Relaxed surfaces of KVO3 (P4mm)

Miller indices refer to the conventional cell with roughly a = 3.7 Å, c = 5.0 Å. A slab's termination, or an adsorbate's site, needn't be the most stable one. Unless it was free, the lattice is the bulk crystal's, which may come from another functional.

A (111) slab (6 K, 18 O and 6 V atoms), relaxed in r2SCAN+rVV10 with the first 12 atoms held:
30
Lattice="5.1067 0 0 2.5534 5.5606 0 0 0 29.1695" pbc="T T F"
O 3.83 4.426 12.317
O 6.383 4.426 12.317
K 5.107 2.024 12.512
V 2.553 4.228 13.651
O 5.107 0.119 14.401
O 3.83 3.254 14.585
O 6.383 3.254 14.585
K 2.553 0.852 14.78
V 5.107 3.055 15.919
O 5.107 4.507 16.67
O 1.277 2.081 16.853
O 3.83 2.081 16.853
O 5.107 0.168 7.588
K 5.108 4.55 7.756
V 5.108 0.7 9.172
O 5.109 2.386 9.363
O 3.908 5.522 9.961
O 6.308 5.525 9.962
K 2.555 3.092 10.202
V 5.107 5.333 11.487
O 2.553 1.273 12.136
K 2.553 5.25 17.246
V 2.554 1.968 18.247
O 2.554 3.381 18.955
O 1.352 0.95 19.179
O 3.755 0.95 19.18
V 5.107 1.371 20.254
O 5.107 2.93 20.691
K 5.107 5.231 21.513
O 5.107 0.402 21.596

A (100) slab (10 K, 30 O and 10 V atoms), relaxed in r2SCAN+rVV10 with the first 26 atoms held:
50
Lattice="4.9397 0 0 0 7.222 0 0 0 33.615" pbc="T T F"
O 2.022 0 13.196
V 2.459 1.805 13.196
O 4.093 1.805 13.196
O 2.022 3.611 13.196
V 2.459 5.416 13.196
O 4.093 5.416 13.196
K 4.919 0 15.002
O 2.022 1.805 15.002
K 4.919 3.611 15.002
O 2.022 5.416 15.002
O 2.022 0 16.807
V 2.459 1.805 16.807
O 4.093 1.805 16.807
O 2.022 3.611 16.807
V 2.459 5.416 16.807
O 4.093 5.416 16.807
K 4.919 0 18.613
O 2.022 1.805 18.613
K 4.919 3.611 18.613
O 2.022 5.416 18.613
O 2.022 0 20.418
V 2.459 1.805 20.418
O 4.093 1.805 20.418
O 2.022 3.611 20.418
V 2.459 5.416 20.418
O 4.093 5.416 20.418
K 4.528 0.002 7.695
O 1.888 1.185 8.401
O 1.882 6.033 8.4
O 2.029 3.61 9.368
O 4.171 1.78 9.629
O 4.167 5.446 9.628
V 2.53 1.964 9.665
V 2.527 5.258 9.664
K 0.057 3.612 11.314
K 4.91 0 11.362
O 1.984 1.702 11.385
O 1.982 5.52 11.385
O 1.982 1.909 22.23
O 1.984 5.313 22.23
K 0.057 0.001 22.301
K 4.91 3.611 22.253
V 2.53 5.575 23.95
V 2.527 1.647 23.951
O 4.167 1.835 23.987
O 4.171 5.391 23.986
O 2.029 -0.001 24.247
O 1.882 2.422 25.215
O 1.888 4.796 25.214
K 4.528 3.613 25.92

A (111) slab (6 K, 18 O and 6 V atoms), relaxed in r2SCAN+rVV10 with the first 10 atoms held:
30
Lattice="5.1067 0 0 2.5534 5.5606 0 0 0 28.0305" pbc="T T F"
V 2.553 4.228 12.317
O 5.107 0.119 13.067
O 3.83 3.254 13.25
O 6.383 3.254 13.25
K 2.553 0.852 13.446
V 5.107 3.055 14.585
O 5.107 4.507 15.335
O 1.277 2.081 15.518
O 3.83 2.081 15.518
K 2.553 5.24 15.714
V 5.107 0.793 8.028
O 5.107 2.386 8.475
O 3.924 5.477 8.494
O 6.29 5.477 8.494
K 2.553 3.12 8.745
V 5.107 5.286 10.063
O 2.553 1.225 10.72
O 3.808 4.414 10.864
O 6.406 4.414 10.864
K 5.107 2.049 11.215
V 2.553 1.88 16.997
O 2.553 3.349 17.708
O 1.265 0.964 17.757
O 3.842 0.964 17.757
K 5.107 4.092 18.149
V 5.107 0.773 19.316
O 5.107 2.266 20.027
O 3.778 5.391 20.032
O 6.435 5.391 20.032
K 2.553 2.928 20.582

A (211) slab (8 K, 24 O and 8 V atoms), relaxed in r2SCAN+rVV10 with the first 18 atoms held:
40
Lattice="6.1189 0 0 -1.8568 6.858 0 0 0 28.607" pbc="T T F"
K -0.017 3.813 11.75
V 0.92 0.379 11.753
O 0.382 6.417 12.261
O 3.764 6.217 12.385
O 0.567 1.549 13.152
K 3.971 1.335 13.285
V 3.051 4.759 13.288
O 4.37 3.939 13.796
O 1.633 3.739 13.92
O 2.698 5.928 14.687
V 0.92 2.28 14.823
K -0.017 5.715 14.82
O 2.239 1.461 15.331
O 5.621 1.26 15.455
O 0.567 3.45 16.222
K 3.971 3.236 16.355
V 3.051 6.66 16.358
O 4.37 5.84 16.866
O -1.496 5.965 7.384
K 0.073 1.711 8.316
V -1.355 5.129 8.778
O 3.375 3.853 8.895
O 0.102 4.337 8.926
K 1.887 6.171 10.03
O -1.432 6.338 10.038
V 3.033 2.837 10.317
O 1.68 1.723 10.45
O 4.41 1.969 10.623
O 2.736 3.989 11.516
O 1.612 5.7 16.838
O 4.479 0.957 17.7
V 1.06 4.323 18.063
K 1.956 0.915 18.336
O 2.486 3.616 18.404
O -0.25 3.125 18.65
V 5.084 1.648 19.263
O 0.755 5.418 19.25
O -0.011 0.582 19.976
K 4.143 4.826 20.135
O 3.851 2.023 20.258

A (101) slab (12 K, 36 O and 12 V atoms), relaxed in r2SCAN+rVV10 with the first 28 atoms held:
60
Lattice="6.1189 0 0 0 7.222 0 0 0 33.0509" pbc="T T F"
K 1.84 0 12.404
V 4.908 1.805 12.41
K 1.84 3.611 12.404
V 4.908 5.416 12.41
O 0.108 1.805 13.375
O 0.108 5.416 13.375
O 3.49 1.805 13.61
O 3.49 5.416 13.61
O 2.424 0 15.068
O 2.424 3.611 15.068
K 5.828 0 15.319
V 2.777 1.805 15.326
K 5.828 3.611 15.319
V 2.777 5.416 15.326
O 4.096 1.805 16.29
O 4.096 5.416 16.29
O 1.359 1.805 16.525
O 1.359 5.416 16.525
O 0.293 0 17.983
O 0.293 3.611 17.983
K 3.697 0 18.235
V 0.646 1.805 18.241
K 3.697 3.611 18.235
V 0.646 5.416 18.241
O 1.965 1.805 19.205
O 1.965 5.416 19.205
O 5.346 1.805 19.441
O 5.346 5.416 19.441
O 6.027 5.416 7.807
O 0.846 0.323 8.895
O 0.846 3.288 8.895
K 4.138 0.024 9.139
K 4.138 3.587 9.139
V 0.739 5.416 9.21
O 2.406 5.416 9.484
V 1.001 1.805 9.714
O 2.453 1.805 10.561
O 5.805 5.416 10.626
O 5.694 1.805 10.751
O 4.593 3.644 12.084
O 4.593 7.189 12.084
O 4.197 0.012 20.864
O 4.197 3.599 20.864
K 1.319 0.052 21.13
K 1.319 3.559 21.13
V 4.568 5.416 21.079
V 4.399 1.805 21.286
O 3.006 5.416 22.112
O 5.771 5.416 22.165
O 2.981 1.805 22.344
O 5.685 1.805 22.296
V 2.485 5.416 23.767
O 1.764 3.806 23.874
O 1.764 7.027 23.874
V 2.155 1.805 24.218
K 5.337 0.085 24.418
K 5.337 3.526 24.418
O 3.753 5.416 24.772
O 3.483 1.805 25.128
O 0.891 1.805 25.248
